Relaxed point defects in LuBi3O6 (R-3)

Each is one defect in a periodic cell, named by the atoms that it adds and removes. Nearby atoms may have rearranged, and its site needn't be the most stable one. Unless it was free, the lattice is the bulk crystal's, which may come from another functional.

One interstitial K atom (Bi18KLu6O36, charge +1), loosely relaxed in r2SCAN:
61
Lattice="5.1676 -8.9506 0 -5.1676 -8.9506 0 0 0 -10.9526" pbc="T T T"
O -1.133 -13.486 -10.324
O 1.892 -12.223 -10.274
O -0.676 -10.081 -10.298
O 3.416 -8.709 -9.772
O -4.06 -7.393 -9.729
Bi 0.912 -8.301 -9.576
Bi -2.41 -5.82 -9.644
Bi 1.506 -4.034 -9.551
O 0.777 -1.499 -9.633
Lu -0.036 -11.915 -9.203
Bi 3.585 -10.672 -8.922
Bi -0.896 -15.393 -8.782
O -0.976 -7.292 -8.817
Bi -2.678 -9.429 -8.714
O 1.826 -6.169 -8.72
O -0.51 -4.404 -8.747
O 1.365 -10.56 -8.071
O -1.82 -11.364 -8.002
O 0.148 -13.69 -7.818
K 2.511 -12.824 -7.259
Lu 0.09 -5.982 -7.324
O 3.808 -10.277 -6.754
O -0.574 -16.144 -6.64
O -3.371 -9.539 -6.621
O -1.645 -5.838 -5.956
Bi -2.441 -11.436 -5.915
Bi 1.656 -9.955 -5.907
O 0.623 -7.586 -5.869
O 1.081 -4.681 -5.791
Bi 0.599 -14.576 -5.738
Lu -0.045 -0.097 -5.473
Bi -1.534 -7.848 -5.118
O -0.719 -10.425 -5.042
Bi 2.402 -6.433 -5.017
O 1.811 -11.94 -4.92
Bi -0.676 -3.674 -4.915
O -1.008 -13.587 -4.694
O -3.978 -7.521 -4.399
O 3.233 -8.685 -4.345
O 0.614 -1.9 -4.304
Lu 0.066 -11.941 -3.653
O -1.303 -7.263 -3.075
O 1.842 -6.529 -2.973
O -0.357 -4.178 -2.919
Bi -3.522 -7.013 -2.317
Bi 2.743 -8.567 -2.228
O 0.68 -13.499 -2.114
O -1.629 -11.689 -2.123
O 1.091 -10.619 -2.124
Bi 0.925 -2.366 -2.145
Lu 0.046 -6.027 -1.786
O -0.655 -16.287 -1.522
O -3.373 -9.094 -1.489
Bi -1.457 -13.866 -1.448
Bi 2.428 -12.27 -1.366
O 4.219 -10.37 -1.364
Bi -0.873 -9.657 -1.44
O 0.683 -7.826 -0.674
O -1.869 -5.804 -0.69
O 1.209 -4.516 -0.645
Lu -5.073 -8.837 -0.088

One interstitial K atom (Bi18KLu6O36, charge -1), loosely relaxed in r2SCAN:
61
Lattice="5.1676 -8.9506 0 -5.1676 -8.9506 0 0 0 -10.9526" pbc="T T T"
O -0.719 -10.159 -10.371
O -1.279 -13.493 -10.205
O 1.867 -12.273 -10.215
O 3.306 -8.787 -9.962
Bi 0.759 -8.292 -9.608
O -4.216 -7.425 -9.512
Bi -2.388 -5.593 -9.478
Bi 1.598 -4.199 -9.531
O 0.676 -1.49 -9.53
Lu -0.058 -11.92 -9.164
Bi 3.347 -10.653 -8.933
O 1.635 -6.285 -8.858
Bi -0.851 -15.487 -8.68
Bi -2.734 -9.454 -8.651
O -1.071 -7.34 -8.743
O -0.601 -4.482 -8.743
O 1.265 -10.479 -8.085
O 0.321 -13.737 -7.931
O -1.782 -11.363 -7.886
Lu 0.053 -6.055 -7.255
O 3.692 -9.801 -6.88
K 0.14 -2.803 -6.868
O -3.415 -9.519 -6.61
O -0.473 -16.019 -6.547
O 1.422 -4.833 -6.105
O -1.757 -5.941 -6.034
Bi 0.762 -14.347 -5.869
Bi 1.672 -9.877 -5.947
O 0.625 -7.583 -5.795
Bi -2.312 -11.504 -5.71
Lu -0.002 -17.866 -5.369
O 1.601 -11.948 -5.187
Bi -1.592 -7.969 -5.064
Bi 2.477 -6.352 -5.012
O -0.963 -13.419 -4.829
O -0.739 -10.325 -4.815
Bi -1.692 -4.176 -4.525
O -3.899 -7.461 -4.349
O 0.926 -1.687 -4.305
O 3.282 -8.889 -4.236
Lu 0.119 -11.911 -3.527
O -1.224 -7.262 -3.088
O 1.884 -6.27 -2.961
O -0.29 -4.02 -2.74
O 1.308 -10.577 -2.251
Bi -3.505 -6.793 -2.286
Bi 0.957 -2.333 -2.304
O -1.701 -11.801 -2.247
Bi 2.772 -8.716 -2.184
O 0.651 -13.412 -1.938
Lu 0.057 -5.97 -1.8
O -0.516 -16.234 -1.5
O 4.277 -10.204 -1.513
Bi -0.998 -9.557 -1.458
Bi -1.54 -13.938 -1.407
Bi 2.521 -12.346 -1.324
O -3.141 -8.853 -1.219
O 0.361 -7.832 -0.691
O -1.851 -5.595 -0.602
O 1.359 -4.715 -0.571
Lu -5.014 -8.83 -0.063

One interstitial K atom (Bi18KLu6O36, atomic moments summing to 0.8 μB), loosely relaxed in r2SCAN:
61
Lattice="5.1676 -8.9506 0 -5.1676 -8.9506 0 0 0 -10.9526" pbc="T T T"
O -0.736 -10.132 -10.312
O -1.242 -13.484 -10.245
O 1.84 -12.188 -10.225
O 3.265 -8.872 -9.955
Bi 0.797 -8.277 -9.62
O -4.184 -7.458 -9.563
Bi 1.63 -4.203 -9.602
Bi -2.365 -5.603 -9.486
O 0.781 -1.522 -9.549
Lu -0.088 -11.918 -9.13
Bi 3.239 -10.721 -8.89
O -1.06 -7.315 -8.807
O 1.697 -6.257 -8.806
O -0.565 -4.49 -8.784
Bi -0.795 -15.489 -8.687
Bi -2.675 -9.426 -8.65
O 1.247 -10.499 -8.021
O 0.335 -13.737 -7.92
O -1.821 -11.388 -7.857
Lu 0.049 -6.065 -7.296
K 0.324 -2.686 -7.125
O 3.693 -9.847 -6.82
O -0.425 -16.015 -6.567
O -3.36 -9.459 -6.561
O -1.817 -5.949 -6.167
Bi 1.717 -9.868 -5.861
Bi 0.756 -14.336 -5.842
O 0.632 -7.615 -5.837
O 1.057 -4.796 -5.823
Bi -2.334 -11.447 -5.66
Lu -0.013 -17.847 -5.364
Bi -1.608 -7.938 -5.07
O 1.78 -11.968 -4.986
Bi 2.397 -6.299 -5.015
O -1.002 -13.36 -4.85
O -0.756 -10.301 -4.787
Bi -1.385 -4.112 -4.769
O 3.246 -8.784 -4.25
O -3.924 -7.414 -4.315
O 0.842 -1.685 -4.296
Lu 0.125 -11.905 -3.531
O -1.267 -7.261 -3.069
O 1.886 -6.307 -2.961
O -0.405 -4.026 -2.774
Bi 0.906 -2.312 -2.29
O -1.635 -11.785 -2.157
O 1.193 -10.565 -2.15
Bi 2.774 -8.642 -2.171
Bi -3.557 -6.941 -2.214
O 0.782 -13.482 -2.124
Lu 0.016 -5.98 -1.813
O -0.561 -16.316 -1.495
O 4.237 -10.252 -1.511
Bi -1.538 -13.914 -1.435
Bi -0.958 -9.614 -1.434
Bi 2.495 -12.305 -1.314
O -3.269 -9.021 -1.317
O 0.433 -7.817 -0.695
O -1.821 -5.561 -0.588
O 1.423 -4.743 -0.649
Lu -5.056 -8.928 -0.008

One interstitial S atom (Bi18Lu6O36S, charge -2), loosely relaxed in r2SCAN:
61
Lattice="5.1676 -8.9506 0 -5.1676 -8.9506 0 0 0 -10.9526" pbc="T T T"
O 0.623 -2.142 -10.63
O -1.172 -13.377 -10.282
O 1.856 -12.424 -10.286
O -0.67 -10.147 -10.263
O -4.157 -7.503 -9.674
Bi 1.406 -3.965 -9.66
Bi -2.522 -5.465 -9.638
O 3.621 -8.837 -9.497
Bi 0.941 -8.277 -9.531
Lu -0.004 -11.918 -9.133
O -0.616 -4.635 -8.976
O 1.648 -6.318 -8.764
Bi -0.773 -15.57 -8.724
Bi 3.455 -10.792 -8.595
Bi -2.465 -9.36 -8.543
O -0.925 -7.718 -8.446
O 0.595 -13.723 -7.957
O 1.265 -10.476 -7.961
O -1.467 -11.153 -7.707
S 0.637 -2.138 -7.526
Lu -0.004 -6.021 -7.303
O -0.315 -16.082 -6.698
O 3.482 -9.89 -6.592
O -2.92 -9.01 -6.432
O -1.817 -5.674 -6.098
O 0.891 -7.56 -5.994
Bi 0.97 -14.197 -5.876
Bi 1.487 -9.904 -5.885
Bi -2.442 -11.472 -5.746
O 0.99 -4.75 -5.735
Lu -5.086 -8.97 -5.557
O 1.637 -12.078 -5.089
Bi 2.505 -6.355 -5.067
Bi -0.766 -3.583 -5.068
O -1.047 -13.223 -5.031
Bi -1.586 -7.894 -5.016
O -1.008 -10.187 -4.599
O 0.593 -1.849 -4.355
O 3.447 -8.472 -4.292
O -3.778 -7.591 -4.31
Lu -0.016 -11.898 -3.605
O 1.775 -6.405 -3.074
O -0.661 -4.176 -3.009
O -1.392 -7.408 -2.837
O 0.767 -13.487 -2.269
Bi 2.793 -8.55 -2.281
O 1.055 -10.574 -2.162
Bi -3.558 -7.063 -2.231
O -1.693 -11.804 -2.096
Bi 0.894 -2.33 -2.104
Lu -0.02 -5.986 -1.866
O 4.122 -10.226 -1.645
Bi 2.476 -12.335 -1.47
O -3.418 -9.177 -1.505
O -0.675 -16.4 -1.405
Bi -1.573 -13.861 -1.357
Bi -0.866 -9.591 -1.389
O 1.379 -4.7 -0.755
O -1.906 -5.503 -0.726
O 0.346 -7.745 -0.585
Lu -5.094 -9.027 -0.021

One interstitial S atom (Bi18Lu6O36S), loosely relaxed in r2SCAN:
61
Lattice="5.1676 -8.9506 0 -5.1676 -8.9506 0 0 0 -10.9526" pbc="T T T"
O 1.699 -12.523 -10.3
O -1.32 -13.351 -10.229
O -0.623 -10.032 -10.209
O 0.909 -16.098 -9.874
O 3.441 -8.446 -9.723
Bi -2.599 -5.601 -9.587
O -0.65 -4.256 -9.556
Bi 1.659 -4.032 -9.592
Bi 0.695 -8.3 -9.534
O 0.647 -1.322 -9.462
Lu -0.019 -11.906 -9.098
Bi 3.41 -10.509 -8.853
Bi -0.923 -15.442 -8.691
Bi -2.714 -9.464 -8.595
O -1.008 -7.294 -8.582
O 1.712 -5.949 -8.587
O -1.879 -11.393 -7.953
O 1.256 -10.393 -8.035
O 0.466 -13.657 -7.904
S -0.841 -3.877 -7.897
Lu 0.154 -6.182 -7.07
O 3.681 -9.858 -6.82
O -0.339 -16.074 -6.628
O -3.362 -9.547 -6.537
Bi 0.889 -14.314 -5.904
Bi 1.685 -9.961 -5.855
Bi -2.55 -11.54 -5.796
O 0.889 -7.755 -5.834
O -1.508 -5.868 -5.559
O 1.147 -4.849 -5.553
Lu 5.156 -8.968 -5.436
O -0.913 -13.465 -4.979
Bi -1.608 -8.01 -4.96
Bi -0.946 -3.827 -4.951
O 1.89 -12.195 -4.894
O -0.896 -10.443 -4.881
Bi 2.565 -6.349 -4.913
O 3.27 -8.891 -4.26
O -3.796 -7.587 -4.346
O 0.738 -1.815 -4.275
Lu 0.056 -11.989 -3.626
O -1.178 -7.593 -2.935
O 1.91 -6.384 -2.89
O -0.679 -4.213 -2.915
O -1.744 -11.908 -2.255
Bi -3.632 -7.009 -2.253
O 0.781 -13.596 -2.248
O 1.038 -10.575 -2.213
Bi 2.752 -8.713 -2.211
Bi 0.92 -2.266 -2.199
Lu -0.018 -6.022 -1.818
O -0.586 -16.395 -1.703
Bi -1.635 -13.93 -1.398
Bi 2.459 -12.454 -1.367
O 4.174 -10.275 -1.4
Bi -0.87 -9.601 -1.434
O -3.414 -9.221 -1.441
O -1.968 -5.631 -0.721
O 1.393 -4.755 -0.664
O 0.328 -7.833 -0.636
Lu 0.058 -17.765 -0.034

One interstitial S atom (Bi18Lu6O36S, charge +2), loosely relaxed in r2SCAN:
61
Lattice="5.1676 -8.9506 0 -5.1676 -8.9506 0 0 0 -10.9526" pbc="T T T"
O 1.348 -12.87 -10.523
O -0.626 -10.124 -10.371
O -1.493 -13.42 -10.141
O 0.975 -16.054 -9.859
Bi 0.823 -8.359 -9.721
O 3.513 -8.703 -9.645
Bi -2.724 -5.573 -9.575
Bi 1.663 -4.073 -9.522
O 0.648 -1.327 -9.541
Lu -0.058 -11.971 -9.138
O -0.943 -7.482 -8.87
Bi -0.972 -15.484 -8.76
Bi 3.668 -10.65 -8.815
Bi -2.637 -9.426 -8.736
O 1.631 -6.052 -8.644
O -1.996 -11.447 -8.122
O 1.306 -10.565 -8.105
O 0.372 -13.795 -7.986
O -0.588 -4.006 -7.649
Lu -0.12 -6.267 -7.275
O 3.877 -9.995 -6.84
O -0.371 -16.107 -6.678
O -3.101 -9.412 -6.569
O -2.055 -6.444 -6.308
S 0.034 -3.403 -6.33
Bi 1.628 -9.949 -6.045
Bi 0.861 -14.523 -5.928
Bi -2.457 -11.412 -5.865
O 0.485 -7.625 -5.758
O 0.731 -4.706 -5.717
Lu -5.096 -8.955 -5.441
O -0.545 -10.601 -5.205
O 1.913 -11.84 -5.013
Bi -1.604 -8.078 -4.987
Bi 2.623 -6.359 -4.948
O -0.887 -13.799 -4.578
Bi -1.695 -4.357 -4.452
O -4.079 -10.568 -4.313
O 3.454 -8.31 -4.294
O -3.913 -7.398 -4.346
Lu 0.137 -12.043 -3.668
O -1.444 -6.758 -3.149
O 1.977 -6.154 -2.922
O 1.738 -13.42 -2.834
O -0.548 -3.86 -2.701
O -1.646 -11.686 -2.304
Bi -3.441 -6.804 -2.293
Bi 0.999 -2.174 -2.289
Bi 2.698 -8.552 -2.241
O 1.054 -10.79 -2.061
Lu 0.009 -5.895 -1.74
O 4.288 -10.007 -1.648
Bi -0.891 -9.712 -1.512
Bi -1.706 -13.953 -1.441
O -3.271 -9.007 -1.408
Bi 2.614 -12.188 -1.237
O 4.063 -7.23 -1.193
O 0.537 -7.791 -0.804
O 1.467 -4.664 -0.669
O -1.836 -5.569 -0.577
Lu 0.094 -17.691 -0.12

One interstitial S atom (Bi18Lu6O36S, charge +4), loosely relaxed in r2SCAN:
61
Lattice="5.1676 -8.9506 0 -5.1676 -8.9506 0 0 0 -10.9526" pbc="T T T"
Lu -0.031 -17.795 -10.93
O -1.468 -13.257 -10.359
O 1.697 -12.326 -10.273
O -0.563 -9.959 -10.279
Bi 1.606 -4.192 -9.811
O 3.323 -8.796 -9.715
Bi 1.024 -8.247 -9.6
O -4.221 -7.357 -9.594
Bi -2.477 -5.357 -9.486
Bi -2.394 -8.802 -9.379
Lu -0.128 -11.881 -9.196
O 0.695 -1.405 -9.047
O -1.009 -7.163 -8.832
O 1.643 -6.097 -8.842
Bi -0.837 -15.457 -8.664
Bi 3.337 -10.863 -8.684
O -0.907 -4.265 -8.4
O -2.374 -11.263 -8.181
O 1.227 -10.54 -8.004
O 0.26 -13.666 -7.95
S -3.81 -10.848 -7.716
Lu 0.036 -5.891 -7.286
O -3.579 -9.586 -6.903
O 3.764 -10.256 -6.658
O -0.437 -16.109 -6.626
Bi 0.869 -14.417 -5.92
Bi 1.592 -10.024 -5.862
O 0.619 -7.606 -5.873
O 1.232 -4.73 -5.752
O -1.547 -5.776 -5.676
Lu 5.101 -8.967 -5.374
Bi -2.419 -11.852 -5.174
Bi -1.449 -7.987 -5.079
Bi 2.458 -6.481 -5.065
Bi -0.984 -3.706 -5.139
O 1.903 -12.133 -4.999
O -0.853 -13.545 -4.907
O -0.641 -10.383 -4.856
O 3.221 -8.813 -4.286
O -4.028 -7.414 -4.294
O 0.826 -1.795 -4.291
Lu 0.237 -11.993 -3.616
O -2.012 -12.135 -2.968
O -1.153 -7.571 -3.03
O 1.981 -6.371 -2.965
O -0.528 -4.077 -3.01
O 0.922 -13.605 -2.251
Bi -3.66 -6.867 -2.253
Bi 0.816 -2.481 -2.272
O 1.123 -10.585 -2.164
Bi 2.738 -8.731 -2.228
Lu -0.04 -6.021 -1.932
Bi -1.698 -14.029 -1.668
O -0.54 -16.348 -1.513
O 4.266 -10.252 -1.464
Bi -0.818 -9.485 -1.494
Bi 2.527 -12.348 -1.319
O 1.404 -4.752 -0.897
O 0.465 -7.853 -0.744
O -3.038 -8.956 -0.564
O -1.688 -5.384 -0.566

One interstitial S atom (Bi18Lu6O36S, charge -1, atomic moments summing to 0.8 μB), loosely relaxed in r2SCAN:
61
Lattice="5.1676 -8.9506 0 -5.1676 -8.9506 0 0 0 -10.9526" pbc="T T T"
O -1.124 -13.454 -10.357
O -0.725 -10.135 -10.269
O 1.91 -12.379 -10.234
O 0.892 -1.709 -9.84
Bi -2.473 -5.587 -9.655
Bi 1.54 -4.056 -9.69
O 3.489 -8.869 -9.643
O -4.167 -7.505 -9.636
Bi 0.851 -8.211 -9.466
O -0.52 -4.777 -9.33
Lu -0.014 -11.941 -9.154
Bi -0.831 -15.535 -8.734
Bi 3.485 -10.796 -8.692
Bi -2.595 -9.42 -8.708
O 1.751 -6.255 -8.677
O -1.022 -7.467 -8.527
O 0.363 -13.749 -7.957
O 1.371 -10.622 -8.004
O -1.637 -11.25 -7.843
Lu 0.018 -5.853 -7.33
S 0.431 -3.149 -7.201
O 3.652 -9.881 -6.726
O -0.424 -16.036 -6.631
O -3.24 -9.353 -6.555
Bi 0.779 -14.294 -5.883
Bi 1.616 -9.905 -5.911
O 0.697 -7.5 -5.932
O -1.695 -5.628 -5.931
Bi -2.494 -11.363 -5.812
Lu -5.154 -8.934 -5.452
O 0.987 -4.765 -5.505
Bi -1.57 -7.852 -5.115
O 1.745 -11.963 -5.009
Bi 2.411 -6.404 -5.003
O -0.964 -13.345 -4.936
Bi -1.021 -3.702 -4.938
O -0.848 -10.168 -4.773
O -3.863 -7.473 -4.402
O 3.27 -8.653 -4.27
O 0.636 -1.762 -4.289
Lu 0.014 -11.852 -3.644
O -1.328 -7.318 -3.041
O 1.77 -6.522 -2.984
O -0.59 -4.109 -2.833
Bi -3.569 -7.02 -2.285
O 0.722 -13.457 -2.231
Bi 2.744 -8.574 -2.191
Bi 0.854 -2.338 -2.243
O -1.65 -11.714 -2.129
O 1.081 -10.575 -2.127
Lu -0.028 -5.993 -1.804
O -0.653 -16.36 -1.473
Bi -1.509 -13.842 -1.462
O 4.175 -10.306 -1.486
O -3.364 -9.104 -1.467
Bi 2.434 -12.308 -1.401
Bi -0.909 -9.618 -1.395
O -2.022 -5.677 -0.767
O 1.387 -4.609 -0.81
O 0.423 -7.727 -0.544
Lu -5.076 -8.972 -0.026

One interstitial S atom (Bi18Lu6O36S, charge +1, atomic moments summing to 0.7 μB), loosely relaxed in r2SCAN:
61
Lattice="5.1676 -8.9506 0 -5.1676 -8.9506 0 0 0 -10.9526" pbc="T T T"
Lu -4.793 -9.003 -10.735
O -1.328 -13.199 -10.375
O 1.82 -12.518 -10.404
O -0.625 -10.077 -10.183
O -4.079 -7.266 -9.754
Bi -2.518 -5.463 -9.632
O 0.829 -1.802 -9.607
Bi 1.011 -8.332 -9.494
Bi 1.607 -4.055 -9.485
Lu 0.048 -11.964 -9.199
O 3.899 -8.785 -9.151
O -0.571 -4.497 -8.85
Bi -0.794 -15.581 -8.741
O 1.717 -6.314 -8.732
Bi 3.78 -10.898 -8.641
Bi -2.385 -9.349 -8.598
O -0.749 -7.846 -8.226
O 0.783 -13.734 -8.076
O 1.467 -10.629 -8.137
O -1.657 -11.326 -7.896
Lu 0.052 -5.979 -7.286
O -0.293 -16.021 -6.715
O -3.14 -9.311 -6.558
O 4.035 -10.471 -6.539
O 1.001 -4.354 -6.082
Bi 0.996 -14.225 -5.967
Bi 1.539 -10.079 -6.047
O -1.751 -5.758 -6.027
Bi -2.402 -11.437 -5.86
O 0.748 -7.331 -5.634
Lu -5.088 -8.858 -5.484
O -0.971 -13.232 -5.198
O 1.692 -12.024 -5.113
O -0.585 -10.289 -5.072
Bi -1.555 -7.794 -5.118
Bi 2.577 -6.169 -5.064
Bi -0.763 -3.508 -5.084
O 3.5 -8.089 -4.383
O -3.757 -7.465 -4.396
O 0.632 -1.779 -4.277
Lu -0.051 -11.941 -3.686
Bi 1.707 -8.7 -3.246
O -1.428 -7.156 -2.986
O 1.881 -6.215 -2.998
O -0.334 -4.05 -2.964
O -2.04 -12 -2.553
O 0.771 -13.533 -2.413
Bi -3.492 -6.97 -2.305
Bi 1.018 -2.407 -2.259
O 0.838 -10.706 -2.004
Lu -0.018 -5.908 -1.818
Bi 2.394 -12.395 -1.518
Bi -1.716 -13.919 -1.424
O -3.362 -9.071 -1.416
Bi -0.908 -9.467 -1.251
O 3.879 -10.091 -0.954
S 2.931 -8.826 -0.946
O 3.936 -7.633 -0.839
O -2.005 -5.515 -0.843
O 1.353 -4.585 -0.637
O 0.111 -7.669 -0.461

One interstitial S atom (Bi18Lu6O36S, charge +3, atomic moments summing to 0.8 μB), loosely relaxed in r2SCAN:
61
Lattice="5.1676 -8.9506 0 -5.1676 -8.9506 0 0 0 -10.9526" pbc="T T T"
Lu -4.913 -8.912 -10.769
O -1.319 -13.164 -10.317
O 1.86 -12.432 -10.234
O -0.641 -10.097 -10.139
O 0.951 -16.124 -9.731
O 0.708 -1.775 -9.693
Bi 1.032 -8.358 -9.617
Bi -2.609 -5.471 -9.496
Bi 1.54 -3.974 -9.461
O 3.76 -8.739 -9.287
Lu 0.028 -11.954 -9.093
O 1.615 -6.326 -8.848
Bi 3.755 -10.923 -8.662
Bi -2.383 -9.339 -8.656
O -0.581 -4.388 -8.658
Bi -0.903 -15.584 -8.646
O -0.712 -7.892 -8.34
O 0.729 -13.758 -8
O 1.417 -10.583 -8.021
O -1.731 -11.309 -7.92
Lu 0.03 -6.072 -7.327
O -0.406 -16.122 -6.615
O -3.118 -9.287 -6.566
O 4.067 -10.534 -6.518
O -1.904 -5.925 -6.258
Bi 1.662 -10.19 -5.97
Bi 0.983 -14.307 -5.924
O 1.16 -4.608 -5.938
Bi -2.319 -11.406 -5.838
O 0.706 -7.378 -5.561
Lu -4.988 -8.962 -5.485
O -1.062 -13.278 -5.11
Bi -1.701 -7.785 -5.148
O 1.785 -12.134 -5.005
O -0.484 -10.34 -5.046
Bi 2.508 -6.051 -5.026
Bi -0.681 -3.556 -5.041
O -3.778 -7.492 -4.39
O 0.75 -1.962 -4.373
Lu -0.017 -11.993 -3.634
O 4.084 -8.738 -3.591
Bi 1.004 -8.426 -3.359
O -1.412 -6.868 -3.107
O 1.686 -6.291 -3
O -0.395 -3.95 -2.887
O -1.976 -11.994 -2.471
S 3.569 -8.699 -2.18
Bi -3.43 -6.88 -2.249
Bi 1.037 -2.433 -2.223
O 0.612 -13.459 -2.104
O 0.895 -10.633 -2.111
Lu -0.109 -5.805 -1.671
O 4.062 -9.969 -1.452
Bi 2.321 -12.301 -1.378
O 4.334 -7.603 -1.424
Bi -1.65 -13.859 -1.322
Bi -1.007 -9.598 -1.222
O -3.239 -8.857 -1.234
O 0.183 -7.775 -0.657
O -2.068 -5.506 -0.705
O 1.272 -4.395 -0.627

One interstitial N atom (Bi18Lu6NO36, charge -3), loosely relaxed in r2SCAN:
61
Lattice="5.1676 -8.9506 0 -5.1676 -8.9506 0 0 0 -10.9526" pbc="T T T"
Lu -5.118 -8.918 -10.939
O -1.273 -13.257 -10.351
O 1.749 -12.486 -10.311
O -0.473 -10.061 -10.323
Bi -2.501 -5.577 -9.653
O 0.791 -1.582 -9.623
O 3.563 -8.617 -9.526
Bi 0.814 -8.371 -9.455
Bi 1.755 -4.026 -9.536
O -4.053 -7.681 -9.433
O -0.71 -4.56 -9.153
Lu -0.004 -11.911 -9.078
Bi -0.893 -15.665 -8.688
Bi -2.664 -9.331 -8.71
O -0.925 -7.333 -8.595
O 1.93 -6.004 -8.467
Bi -1.036 -2.232 -8.477
O -2.013 -11.621 -8.167
O 0.836 -10.243 -7.908
O 0.561 -13.599 -7.84
Lu 0.067 -5.704 -7.282
N 0.338 -3.307 -7.157
O -3.445 -9.483 -6.717
O -0.53 -16.126 -6.638
O 3.674 -10.201 -6.548
Bi -3.003 -11.664 -6.092
O -1.716 -5.528 -6.018
Bi 1.506 -9.904 -5.911
O 0.65 -7.472 -5.924
Bi 0.866 -14.205 -5.839
Lu 5.132 -8.947 -5.427
O 1.057 -4.784 -5.288
O 1.487 -12.066 -5.223
Bi -1.481 -7.935 -5.147
Bi -0.935 -3.588 -5.121
Bi 2.471 -6.372 -4.96
O -1.035 -13.496 -4.853
O -0.687 -9.989 -4.729
O 0.666 -1.862 -4.369
O -3.814 -7.717 -4.305
O 3.375 -8.65 -4.146
Lu -0.148 -11.827 -3.73
O -1.227 -7.321 -3.1
O 1.896 -6.507 -2.894
O -0.518 -4.057 -2.861
O 0.694 -13.387 -2.286
Bi -3.539 -7.025 -2.29
Bi 0.83 -2.442 -2.256
O -1.752 -11.748 -2.212
O 1.089 -10.56 -2.23
Bi 2.782 -8.563 -2.138
Lu 0.006 -5.948 -1.835
Bi -1.575 -13.804 -1.464
O -0.566 -16.331 -1.446
Bi 2.371 -12.312 -1.422
O 4.228 -10.296 -1.407
Bi -0.824 -9.501 -1.445
O -3.255 -8.944 -1.238
O -1.937 -5.624 -0.767
O 1.401 -4.558 -0.81
O 0.38 -7.756 -0.621

One interstitial N atom (Bi18Lu6NO36, charge -1), loosely relaxed in r2SCAN:
61
Lattice="5.1676 -8.9506 0 -5.1676 -8.9506 0 0 0 -10.9526" pbc="T T T"
Lu -5.145 -8.915 -10.922
O 2.98 -8.578 -10.425
O -1.272 -13.215 -10.296
O 1.864 -12.337 -10.254
O -0.521 -10.054 -10.182
O -3.93 -7.445 -9.824
O 0.927 -1.621 -9.724
Bi 0.826 -8.353 -9.503
Bi -2.474 -5.679 -9.485
Bi 1.61 -4.007 -9.483
N 3.693 -8.766 -9.151
Lu 0.041 -11.959 -9.095
Bi -0.947 -15.553 -8.659
Bi -2.647 -9.443 -8.718
O -1.01 -7.262 -8.662
Bi 3.526 -10.943 -8.613
O -0.498 -4.364 -8.622
O 1.933 -6.126 -8.453
O 1.407 -10.584 -7.956
O 0.571 -13.71 -7.883
O -1.8 -11.436 -7.934
Lu 0.083 -5.949 -7.269
O -3.391 -9.519 -6.653
O -0.433 -16.069 -6.619
O 3.848 -10.371 -6.544
Bi 0.842 -14.304 -5.848
Bi -2.465 -11.459 -5.845
Bi 1.714 -10.026 -5.813
O 0.665 -7.549 -5.764
O -1.608 -5.728 -5.783
O 1.097 -4.653 -5.719
Lu -5.144 -8.969 -5.421
O -0.976 -13.366 -5
O 1.784 -12.071 -4.955
O -0.757 -10.336 -4.967
Bi -1.459 -7.895 -5.037
Bi 2.42 -6.317 -4.984
Bi -0.874 -3.734 -4.993
O 3.28 -8.737 -4.29
O -3.892 -7.534 -4.309
O 0.706 -1.802 -4.269
Lu 0.011 -11.934 -3.603
O -1.122 -7.533 -2.97
O 1.869 -6.285 -2.95
O -0.658 -4.216 -2.942
O -1.752 -11.837 -2.255
O 0.721 -13.518 -2.191
O 1.009 -10.47 -2.246
Bi 2.798 -8.652 -2.199
Bi -3.642 -7.069 -2.247
Bi 0.926 -2.264 -2.204
Lu 0.01 -5.976 -1.792
O -0.543 -16.374 -1.605
O 4.171 -10.294 -1.485
O -3.462 -9.201 -1.51
Bi -1.616 -13.851 -1.366
Bi -0.828 -9.533 -1.39
Bi 2.477 -12.437 -1.348
O 0.343 -7.789 -0.573
O -1.838 -5.493 -0.6
O 1.342 -4.689 -0.573

One interstitial N atom (Bi18Lu6NO36, charge +1, atomic moments summing to 1.5 μB), loosely relaxed in r2SCAN:
61
Lattice="5.1676 -8.9506 0 -5.1676 -8.9506 0 0 0 -10.9526" pbc="T T T"
O -1.112 -13.504 -10.296
O 1.915 -12.32 -10.255
O -0.837 -10.2 -10.306
O 0.883 -16.349 -9.691
O 3.328 -8.852 -9.621
Bi 1.016 -8.273 -9.621
Bi -2.537 -5.599 -9.597
Bi 1.374 -4.004 -9.62
O 0.662 -1.657 -9.585
Lu 0.012 -11.893 -9.161
O 1.581 -6.252 -8.929
O -0.644 -4.511 -8.88
Bi -0.894 -15.426 -8.8
Bi 3.553 -10.878 -8.709
Bi -2.61 -9.369 -8.742
O -1.181 -7.476 -8.728
O 0.4 -13.743 -7.997
O 1.378 -10.609 -7.973
O -1.549 -11.118 -7.803
Lu -0.108 -6.158 -7.45
N 1.315 -3.674 -6.962
O 3.859 -10.228 -6.658
O -0.509 -15.967 -6.579
O -3.195 -9.269 -6.563
O 0.954 -7.522 -6.093
O 1.065 -4.654 -6.147
Bi 0.761 -14.294 -5.951
Bi 1.637 -9.887 -5.916
O -1.642 -5.769 -5.907
Bi -2.233 -11.215 -5.796
Lu -5.137 -8.933 -5.498
O -0.889 -13.161 -5.119
Bi -1.704 -7.756 -5.005
Bi 2.567 -6.511 -5.045
Bi -1.08 -3.493 -5.032
O -0.489 -10.227 -4.903
O 2.004 -11.896 -4.681
O 3.309 -8.445 -4.39
O -3.821 -7.5 -4.349
O 0.32 -1.794 -4.309
Lu 0.107 -11.912 -3.58
O 1.703 -6.563 -3.05
O -0.585 -4.13 -3.024
O -1.451 -7.232 -2.94
Bi 0.767 -2.404 -2.254
O 0.58 -13.567 -2.168
O -1.652 -11.69 -2.19
Bi 2.575 -8.477 -2.212
Bi -3.554 -7.016 -2.165
O 1.026 -10.636 -1.979
Lu -0.043 -5.96 -1.813
Bi -1.484 -13.877 -1.406
Bi 2.454 -12.24 -1.377
Bi -1.004 -9.71 -1.405
O -3.465 -9.123 -1.372
O -0.896 -16.329 -1.331
O 4.117 -10.488 -1.316
O 0.771 -7.748 -0.716
O -1.965 -5.762 -0.669
O 1.077 -4.412 -0.729
Lu 5.128 -8.982 0
